Relaxed surfaces of LiCuIn2Te4 (I-4)

Miller indices refer to the conventional cell with roughly a = 6.3 Å, c = 12.6 Å. A slab's termination, or an adsorbate's site, needn't be the most stable one. Unless it was free, the lattice is the bulk crystal's, which may come from another functional.

A (110) slab (3 Cu, 6 In, 3 Li and 12 Te atoms), relaxed in r2SCAN with the first 8 atoms held:
24
Lattice="7.7565 0 0 -2.5992 7.3081 0 0 0 25.7079" pbc="T T F"
Te 3.838 2.594 11.642
Cu 3.878 0 11.69
In -1.3 3.654 11.69
Te -1.179 6.476 11.738
Te 2.555 6.466 13.787
Li 0 0 13.926
In 2.579 3.654 13.926
Te -0.078 2.734 14.066
Te 3.957 2.813 6.861
Te -1.414 6.246 7.134
In 3.554 0.309 7.78
Cu 6.032 3.797 7.849
Li 2.748 3.564 9.226
Te 0.047 2.805 9.356
In 5.129 7.296 9.445
Te 2.514 6.283 9.657
Te -1.37 6.172 16.123
In 1.223 7.288 16.145
Te 4.027 2.794 16.183
Cu -1.203 3.512 16.295
In 7.415 0.428 17.804
Li 2.352 3.797 18.06
Te 2.447 6.505 18.536
Te -0.156 2.977 18.581

A (100) slab (4 Cu, 8 In, 4 Li and 16 Te atoms), relaxed in r2SCAN:
32
Lattice="6.3248 0 0 0 12.6747 0 0 0 26.8599" pbc="T T F"
Te 1.884 8.99 7.044
Te 4.175 10.636 7.275
Li 2.717 6.966 8.687
Cu 0.038 9.643 8.736
In 3.071 12.563 8.957
In 1.062 2.104 9.177
Te 4.869 7.954 10.101
Te 1.807 4.746 10.171
Te 4.744 1.69 10.311
Te 1.267 11.075 10.514
Cu 3.13 3.159 11.762
In 0.019 6.223 11.789
In 3.133 9.421 11.85
Li 6.105 0.072 12.053
Te 1.684 1.571 13.288
Te 4.668 4.583 13.308
Te 1.479 7.908 13.572
Te 4.82 10.92 13.552
Li 3.382 6.409 14.807
In 0.03 3.084 15.01
Cu 0.033 9.496 15.098
In 3.144 12.561 15.071
Te 1.895 4.737 16.346
Te 4.743 8.028 16.549
Te 1.356 11.084 16.689
Te 4.618 1.617 16.758
In 2.1 8.441 17.683
In 0.092 6.225 17.903
Cu 3.124 3.306 18.124
Li 0.445 0.629 18.173
Te 5.312 4.299 19.585
Te 1.278 2.653 19.816

A (101) slab (3 Cu, 6 In, 3 Li and 12 Te atoms), relaxed in r2SCAN with the first 12 atoms held:
24
Lattice="6.3248 0 0 -3.1624 7.0826 0 0 0 30.7539" pbc="T T F"
In 0 1.423 11.414
Te 1.516 6.373 12.265
Li 3.162 4.259 12.829
Te 1.714 2.056 13.57
Cu 3.162 0.011 14.244
Te -1.516 5.079 14.858
In 0 2.847 15.659
Te 4.611 0.702 16.283
In 3.162 5.682 17.074
Te 1.516 3.549 17.925
Li 3.162 1.434 18.489
Te -1.449 6.314 19.229
Te 1.331 4.686 7.656
Li 3.78 5.543 8.081
Cu 2.677 3.106 9.089
Te 1.61 0.767 9.175
In 0.162 5.697 9.929
Te 4.634 3.579 10.629
Cu 0.086 4.345 19.962
Te 4.916 2.248 20.442
In 3.166 7.012 21.377
In 2.73 2.674 22.082
Te 1.315 5.036 22.132
Te 1.638 0.636 23.51

A (102) slab (5 Cu, 10 In, 5 Li and 20 Te atoms), relaxed in r2SCAN with the first 8 atoms held:
40
Lattice="6.3248 0 0 0 17.907 0 0 0 23.512" pbc="T T F"
Te 1.449 4.505 11.647
In 3.162 2.261 11.732
In 3.162 6.737 11.732
Te 1.646 9.109 11.678
Cu 3.162 11.214 11.732
Te 1.714 13.367 11.739
Li 3.162 15.691 11.732
Te 1.516 17.875 11.865
Te 1.552 8.931 6.968
Te 1.204 4.454 7.051
Te 1.512 13.501 7.132
Te 1.531 17.758 7.078
Li 2.749 2.227 7.573
In 2.695 6.522 7.839
Cu 2.64 15.645 7.848
In 2.769 11.187 7.954
In 0.072 0.055 9.366
Te 4.803 2.39 9.43
Cu 0.141 4.413 9.4
Li 0.064 8.898 9.378
Te 4.585 15.75 9.449
Te 4.901 6.58 9.499
In 6.302 13.58 9.508
Te 4.829 11.144 9.748
Te 4.918 15.854 13.835
Te 4.576 11.168 13.914
Te 4.93 2.196 13.959
In 6.294 13.343 13.968
Cu 0.116 0.068 14.053
Te 4.659 6.691 14.091
In 0.072 8.943 14.088
Li 0.12 4.602 14.156
In 2.753 15.777 15.522
Cu 2.629 6.789 15.631
In 2.761 2.453 15.66
Li 2.825 11.094 16.008
Te 1.369 0.1 16.339
Te 1.442 13.519 16.367
Te 1.576 4.686 16.516
Te 1.417 8.853 16.451
